Relaxed structures: CdGa4Sb4S

A uniaxial stress strained CdGa4Sb4S along [11-20]. Positive strain is tensile. Indices refer to the conventional cell of the ordered crystal (R3m). The atoms and the rest of the lattice relaxed, so that the only stress is the imposed one.

CdGa4Sb4S (R3m), relaxed in PBEsol (VASP):
{"group": "R3m", "cell": {"a": 4.295, "c": 52.299}, "sites": [["Cd", "3a", 0, 0, 0.0002], ["Ga", "3a", 0, 0, 0.1961], ["Ga", "3a", 0, 0, 0.3944], ["Ga", "3a", 0, 0, 0.5971], ["Ga", "3a", 0, 0, 0.7952], ["S", "3a", 0, 0, 0.3502], ["Sb", "3a", 0, 0, 0.1455], ["Sb", "3a", 0, 0, 0.5464], ["Sb", "3a", 0, 0, 0.7445], ["Sb", "3a", 0, 0, 0.9473]]}

CdGa4Sb4S (R3m), relaxed in vdW-DF2 (VASP):
{"group": "R3m", "cell": {"a": 4.504, "c": 54.787}, "sites": [["Cd", "3a", 0, 0, 0.0001], ["Ga", "3a", 0, 0, 0.1961], ["Ga", "3a", 0, 0, 0.3944], ["Ga", "3a", 0, 0, 0.5972], ["Ga", "3a", 0, 0, 0.7949], ["S", "3a", 0, 0, 0.3505], ["Sb", "3a", 0, 0, 0.1454], ["Sb", "3a", 0, 0, 0.5465], ["Sb", "3a", 0, 0, 0.7443], ["Sb", "3a", 0, 0, 0.9474]]}

CdGa4Sb4S (R3m), relaxed in WC (SIESTA):
{"group": "R3m", "cell": {"a": 4.321, "c": 52.589}, "sites": [["Cd", "3a", 0, 0, 0.0002], ["Ga", "3a", 0, 0, 0.1962], ["Ga", "3a", 0, 0, 0.3943], ["Ga", "3a", 0, 0, 0.5972], ["Ga", "3a", 0, 0, 0.7951], ["S", "3a", 0, 0, 0.3498], ["Sb", "3a", 0, 0, 0.1455], ["Sb", "3a", 0, 0, 0.5465], ["Sb", "3a", 0, 0, 0.7444], ["Sb", "3a", 0, 0, 0.9475]]}

CdGa4Sb4S (R3m), +0.8% uniaxial strain along [11-20], relaxed in HSE06 (VASP):
{"group": "Cm", "cell": {"a": 7.453, "b": 4.348, "c": 17.687, "beta": 97.88}, "sites": [["Cd", "2a", 0.4998, 0.5, 0.9999], ["Ga", "2a", 0.096, 0.5, 0.7907], ["Ga", "2a", 0.1956, 0, 0.5884], ["Ga", "2a", 0.2951, 0.5, 0.3859], ["Ga", "2a", 0.3947, 0, 0.1841], ["S", "2a", 0.3512, 0, 0.0517], ["Sb", "2a", 0.0464, 0.5, 0.6386], ["Sb", "2a", 0.1459, 0, 0.4363], ["Sb", "2a", 0.2453, 0.5, 0.2338], ["Sb", "2a", 0.4468, 0.5, 0.841]]}

CdGa4Sb4S (R3m), +0.8% uniaxial strain along [11-20], relaxed in PBEsol (VASP):
{"group": "Cm", "cell": {"a": 7.418, "b": 4.329, "c": 17.576, "beta": 97.88}, "sites": [["Cd", "2a", 0.0001, 0, 0.0007], ["Ga", "2a", 0.096, 0.5, 0.7914], ["Ga", "2a", 0.1955, 0, 0.5886], ["Ga", "2a", 0.295, 0.5, 0.3856], ["Ga", "2a", 0.3944, 0, 0.1833], ["S", "2a", 0.3509, 0, 0.0503], ["Sb", "2a", 0.0466, 0.5, 0.6391], ["Sb", "2a", 0.1461, 0, 0.4363], ["Sb", "2a", 0.2452, 0.5, 0.2333], ["Sb", "2a", 0.4471, 0.5, 0.8419]]}

CdGa4Sb4S (R3m), +0.8% uniaxial strain along [11-20], relaxed in r2SCAN (VASP):
{"group": "Cm", "cell": {"a": 7.451, "b": 4.347, "c": 17.67, "beta": 97.88}, "sites": [["Cd", "2a", 0.4996, 0.5, 0.9999], ["Ga", "2a", 0.0956, 0.5, 0.7905], ["Ga", "2a", 0.1953, 0, 0.5884], ["Ga", "2a", 0.295, 0.5, 0.3859], ["Ga", "2a", 0.3956, 0, 0.1841], ["S", "2a", 0.3511, 0, 0.0517], ["Sb", "2a", 0.0461, 0.5, 0.6386], ["Sb", "2a", 0.1458, 0, 0.4364], ["Sb", "2a", 0.2461, 0.5, 0.2339], ["Sb", "2a", 0.4465, 0.5, 0.841]]}

CdGa4Sb4S (R3m), +0.8% uniaxial strain along [11-20], relaxed in vdW-DF2 (VASP):
{"group": "Cm", "cell": {"a": 7.774, "b": 4.54, "c": 18.418, "beta": 97.88}, "sites": [["Cd", "2a", 0.0006, 0, 0.0005], ["Ga", "2a", 0.0957, 0.5, 0.7918], ["Ga", "2a", 0.1952, 0, 0.5883], ["Ga", "2a", 0.294, 0.5, 0.3849], ["Ga", "2a", 0.3947, 0, 0.1834], ["S", "2a", 0.3514, 0, 0.0513], ["Sb", "2a", 0.047, 0.5, 0.6394], ["Sb", "2a", 0.1456, 0, 0.436], ["Sb", "2a", 0.2454, 0.5, 0.2327], ["Sb", "2a", 0.4472, 0.5, 0.8422]]}

CdGa4Sb4S (R3m), +0.8% uniaxial strain along [11-20], relaxed in WC (SIESTA):
{"group": "Cm", "cell": {"a": 7.462, "b": 4.355, "c": 17.672, "beta": 97.88}, "sites": [["Cd", "2a", 0.4994, 0.5, 0.9991], ["Ga", "2a", 0.1057, 0.5, 0.817], ["Ga", "2a", 0.2051, 0, 0.6145], ["Ga", "2a", 0.3044, 0.5, 0.4111], ["Ga", "2a", 0.4041, 0, 0.2081], ["S", "2a", 0.1492, 0.5, 0.9509], ["Sb", "2a", 0.0531, 0, 0.1577], ["Sb", "2a", 0.2549, 0, 0.7671], ["Sb", "2a", 0.354, 0.5, 0.5637], ["Sb", "2a", 0.4533, 0, 0.3605]]}

CdGa4Sb4S (R3m), +1.6% uniaxial strain along [11-20], relaxed in HSE06 (VASP):
{"group": "Cm", "cell": {"a": 7.436, "b": 4.383, "c": 17.655, "beta": 97.68}, "sites": [["Cd", "2a", 0.4999, 0.5, 0], ["Ga", "2a", 0.0952, 0.5, 0.7909], ["Ga", "2a", 0.195, 0, 0.5885], ["Ga", "2a", 0.2948, 0.5, 0.386], ["Ga", "2a", 0.3947, 0, 0.1841], ["S", "2a", 0.3519, 0, 0.0516], ["Sb", "2a", 0.0464, 0.5, 0.6385], ["Sb", "2a", 0.1463, 0, 0.4361], ["Sb", "2a", 0.2459, 0.5, 0.2337], ["Sb", "2a", 0.4467, 0.5, 0.8409]]}

CdGa4Sb4S (R3m), +1.6% uniaxial strain along [11-20], relaxed in PBEsol (VASP):
{"group": "Cm", "cell": {"a": 7.398, "b": 4.363, "c": 17.541, "beta": 97.67}, "sites": [["Cd", "2a", 0.4999, 0.5, 0.0008], ["Ga", "2a", 0.0953, 0.5, 0.7915], ["Ga", "2a", 0.195, 0, 0.5887], ["Ga", "2a", 0.2947, 0.5, 0.3857], ["Ga", "2a", 0.3944, 0, 0.1834], ["S", "2a", 0.3514, 0, 0.0502], ["Sb", "2a", 0.0468, 0.5, 0.639], ["Sb", "2a", 0.1464, 0, 0.4361], ["Sb", "2a", 0.2459, 0.5, 0.2332], ["Sb", "2a", 0.447, 0.5, 0.8418]]}

CdGa4Sb4S (R3m), +1.6% uniaxial strain along [11-20], relaxed in r2SCAN (VASP):
{"group": "Cm", "cell": {"a": 7.431, "b": 4.381, "c": 17.636, "beta": 97.67}, "sites": [["Cd", "2a", 0.4997, 0.5, 0], ["Ga", "2a", 0.0946, 0.5, 0.7907], ["Ga", "2a", 0.1945, 0, 0.5886], ["Ga", "2a", 0.2949, 0.5, 0.386], ["Ga", "2a", 0.3958, 0, 0.1842], ["S", "2a", 0.3519, 0, 0.0515], ["Sb", "2a", 0.0459, 0.5, 0.6385], ["Sb", "2a", 0.1464, 0, 0.4362], ["Sb", "2a", 0.247, 0.5, 0.2337], ["Sb", "2a", 0.4461, 0.5, 0.8409]]}

CdGa4Sb4S (R3m), +1.6% uniaxial strain along [11-20], relaxed in vdW-DF2 (VASP):
{"group": "Cm", "cell": {"a": 7.756, "b": 4.576, "c": 18.385, "beta": 97.7}, "sites": [["Cd", "2a", 0.4995, 0.5, 0.9993], ["Ga", "2a", 0.1054, 0.5, 0.8166], ["Ga", "2a", 0.2062, 0, 0.6151], ["Ga", "2a", 0.3053, 0.5, 0.4116], ["Ga", "2a", 0.4048, 0, 0.208], ["S", "2a", 0.1481, 0.5, 0.9489], ["Sb", "2a", 0.0528, 0, 0.1579], ["Sb", "2a", 0.2542, 0, 0.7674], ["Sb", "2a", 0.354, 0.5, 0.5641], ["Sb", "2a", 0.4529, 0, 0.3607]]}

CdGa4Sb4S (R3m), +1.6% uniaxial strain along [11-20], relaxed in WC (SIESTA):
{"group": "Cm", "cell": {"a": 7.443, "b": 4.39, "c": 17.637, "beta": 97.67}, "sites": [["Cd", "2a", 0.0005, 0, 0.0011], ["Ga", "2a", 0.095, 0.5, 0.7921], ["Ga", "2a", 0.1951, 0, 0.589], ["Ga", "2a", 0.2946, 0.5, 0.3856], ["Ga", "2a", 0.3942, 0, 0.1831], ["S", "2a", 0.3515, 0, 0.049], ["Sb", "2a", 0.0469, 0.5, 0.6394], ["Sb", "2a", 0.1465, 0, 0.4362], ["Sb", "2a", 0.2457, 0.5, 0.2327], ["Sb", "2a", 0.4468, 0.5, 0.8422]]}

CdGa4Sb4S (R3m), +2.4% uniaxial strain along [11-20], relaxed in HSE06 (VASP):
{"group": "Cm", "cell": {"a": 7.419, "b": 4.417, "c": 17.622, "beta": 97.48}, "sites": [["Cd", "2a", 0.4999, 0.5, 0.0001], ["Ga", "2a", 0.0946, 0.5, 0.791], ["Ga", "2a", 0.1945, 0, 0.5887], ["Ga", "2a", 0.2945, 0.5, 0.3861], ["Ga", "2a", 0.3946, 0, 0.1842], ["S", "2a", 0.3525, 0, 0.0515], ["Sb", "2a", 0.0465, 0.5, 0.6384], ["Sb", "2a", 0.1466, 0, 0.436], ["Sb", "2a", 0.2465, 0.5, 0.2335], ["Sb", "2a", 0.4466, 0.5, 0.8408]]}

CdGa4Sb4S (R3m), +2.4% uniaxial strain along [11-20], relaxed in PBEsol (VASP):
{"group": "Cm", "cell": {"a": 7.378, "b": 4.398, "c": 17.508, "beta": 97.45}, "sites": [["Cd", "2a", 0.0003, 0, 0.999], ["Ga", "2a", 0.1056, 0.5, 0.8166], ["Ga", "2a", 0.2057, 0, 0.6142], ["Ga", "2a", 0.3055, 0.5, 0.4112], ["Ga", "2a", 0.4054, 0, 0.2083], ["S", "2a", 0.1481, 0.5, 0.95], ["Sb", "2a", 0.053, 0, 0.1583], ["Sb", "2a", 0.2534, 0, 0.767], ["Sb", "2a", 0.3532, 0.5, 0.564], ["Sb", "2a", 0.453, 0, 0.3611]]}

CdGa4Sb4S (R3m), +2.4% uniaxial strain along [11-20], relaxed in r2SCAN (VASP):
{"group": "Cm", "cell": {"a": 7.412, "b": 4.416, "c": 17.604, "beta": 97.46}, "sites": [["Cd", "2a", 0.4994, 0.5, 0.0002], ["Ga", "2a", 0.094, 0.5, 0.7909], ["Ga", "2a", 0.1939, 0, 0.5887], ["Ga", "2a", 0.2948, 0.5, 0.3861], ["Ga", "2a", 0.3958, 0, 0.1842], ["S", "2a", 0.3523, 0, 0.0514], ["Sb", "2a", 0.046, 0.5, 0.6384], ["Sb", "2a", 0.1468, 0, 0.4361], ["Sb", "2a", 0.2477, 0.5, 0.2335], ["Sb", "2a", 0.446, 0.5, 0.8409]]}

CdGa4Sb4S (R3m), +2.4% uniaxial strain along [11-20], relaxed in vdW-DF2 (VASP):
{"group": "Cm", "cell": {"a": 7.738, "b": 4.612, "c": 18.352, "beta": 97.51}, "sites": [["Cd", "2a", 0.4995, 0.5, 0.9992], ["Ga", "2a", 0.1055, 0.5, 0.8166], ["Ga", "2a", 0.2064, 0, 0.615], ["Ga", "2a", 0.3058, 0.5, 0.4114], ["Ga", "2a", 0.4053, 0, 0.2079], ["S", "2a", 0.1475, 0.5, 0.949], ["Sb", "2a", 0.0528, 0, 0.158], ["Sb", "2a", 0.2537, 0, 0.7676], ["Sb", "2a", 0.3537, 0.5, 0.5642], ["Sb", "2a", 0.4529, 0, 0.3607]]}

CdGa4Sb4S (R3m), +2.4% uniaxial strain along [11-20], relaxed in WC (SIESTA):
{"group": "Cm", "cell": {"a": 7.422, "b": 4.424, "c": 17.602, "beta": 97.45}, "sites": [["Cd", "2a", 0.0004, 0, 0.0013], ["Ga", "2a", 0.0942, 0.5, 0.7922], ["Ga", "2a", 0.1946, 0, 0.5891], ["Ga", "2a", 0.2943, 0.5, 0.3857], ["Ga", "2a", 0.3941, 0, 0.1831], ["S", "2a", 0.3521, 0, 0.0488], ["Sb", "2a", 0.0471, 0.5, 0.6393], ["Sb", "2a", 0.1469, 0, 0.4361], ["Sb", "2a", 0.2463, 0.5, 0.2326], ["Sb", "2a", 0.4467, 0.5, 0.8422]]}

CdGa4Sb4S (R3m), +2.4% uniaxial strain along [11-20], other dimensions held, relaxed in HSE06 (VASP):
{"group": "Cm", "cell": {"a": 7.471, "b": 4.417, "c": 17.72, "beta": 98.08}, "sites": [["Cd", "2a", 0.4987, 0.5, 0.0001], ["Ga", "2a", 0.0961, 0.5, 0.7909], ["Ga", "2a", 0.195, 0, 0.5886], ["Ga", "2a", 0.2944, 0.5, 0.3861], ["Ga", "2a", 0.3939, 0, 0.1842], ["S", "2a", 0.3513, 0, 0.0517], ["Sb", "2a", 0.0471, 0.5, 0.6384], ["Sb", "2a", 0.1465, 0, 0.436], ["Sb", "2a", 0.2458, 0.5, 0.2336], ["Sb", "2a", 0.4481, 0.5, 0.8408]]}

CdGa4Sb4S (R3m), +2.4% uniaxial strain along [11-20], other dimensions held, relaxed in PBEsol (VASP):
{"group": "Cm", "cell": {"a": 7.438, "b": 4.398, "c": 17.608, "beta": 98.09}, "sites": [["Cd", "2a", 0.4987, 0.5, 0.0009], ["Ga", "2a", 0.0959, 0.5, 0.7916], ["Ga", "2a", 0.195, 0, 0.5888], ["Ga", "2a", 0.2943, 0.5, 0.3858], ["Ga", "2a", 0.3939, 0, 0.1834], ["S", "2a", 0.3507, 0, 0.0502], ["Sb", "2a", 0.0474, 0.5, 0.6389], ["Sb", "2a", 0.1467, 0, 0.436], ["Sb", "2a", 0.246, 0.5, 0.233], ["Sb", "2a", 0.4482, 0.5, 0.8417]]}

CdGa4Sb4S (R3m), +2.4% uniaxial strain along [11-20], other dimensions held, relaxed in r2SCAN (VASP):
{"group": "Cm", "cell": {"a": 7.469, "b": 4.416, "c": 17.704, "beta": 98.08}, "sites": [["Cd", "2a", 0.4976, 0.5, 0.0001], ["Ga", "2a", 0.0962, 0.5, 0.7908], ["Ga", "2a", 0.1956, 0, 0.5886], ["Ga", "2a", 0.2945, 0.5, 0.3861], ["Ga", "2a", 0.3941, 0, 0.1842], ["S", "2a", 0.3505, 0, 0.0516], ["Sb", "2a", 0.0476, 0.5, 0.6384], ["Sb", "2a", 0.1466, 0, 0.4361], ["Sb", "2a", 0.2459, 0.5, 0.2336], ["Sb", "2a", 0.4482, 0.5, 0.8408]]}

CdGa4Sb4S (R3m), +2.4% uniaxial strain along [11-20], other dimensions held, relaxed in vdW-DF2 (VASP):
{"group": "Cm", "cell": {"a": 7.8, "b": 4.612, "c": 18.447, "beta": 98.1}, "sites": [["Cd", "2a", 0.4996, 0.5, 0.0008], ["Ga", "2a", 0.096, 0.5, 0.7922], ["Ga", "2a", 0.1946, 0, 0.5886], ["Ga", "2a", 0.2936, 0.5, 0.3849], ["Ga", "2a", 0.394, 0, 0.1834], ["S", "2a", 0.3513, 0, 0.0511], ["Sb", "2a", 0.0474, 0.5, 0.6393], ["Sb", "2a", 0.1463, 0, 0.4358], ["Sb", "2a", 0.2457, 0.5, 0.2324], ["Sb", "2a", 0.4483, 0.5, 0.842]]}

CdGa4Sb4S (R3m), +2.4% uniaxial strain along [11-20], other dimensions held, relaxed in WC (SIESTA):
{"group": "Cm", "cell": {"a": 7.483, "b": 4.424, "c": 17.707, "beta": 98.1}, "sites": [["Cd", "2a", 0.4986, 0.5, 0.0012], ["Ga", "2a", 0.0963, 0.5, 0.7922], ["Ga", "2a", 0.1952, 0, 0.5891], ["Ga", "2a", 0.2941, 0.5, 0.3856], ["Ga", "2a", 0.3935, 0, 0.1831], ["S", "2a", 0.3503, 0, 0.049], ["Sb", "2a", 0.0477, 0.5, 0.6393], ["Sb", "2a", 0.1467, 0, 0.4361], ["Sb", "2a", 0.2457, 0.5, 0.2326], ["Sb", "2a", 0.4487, 0.5, 0.8421]]}
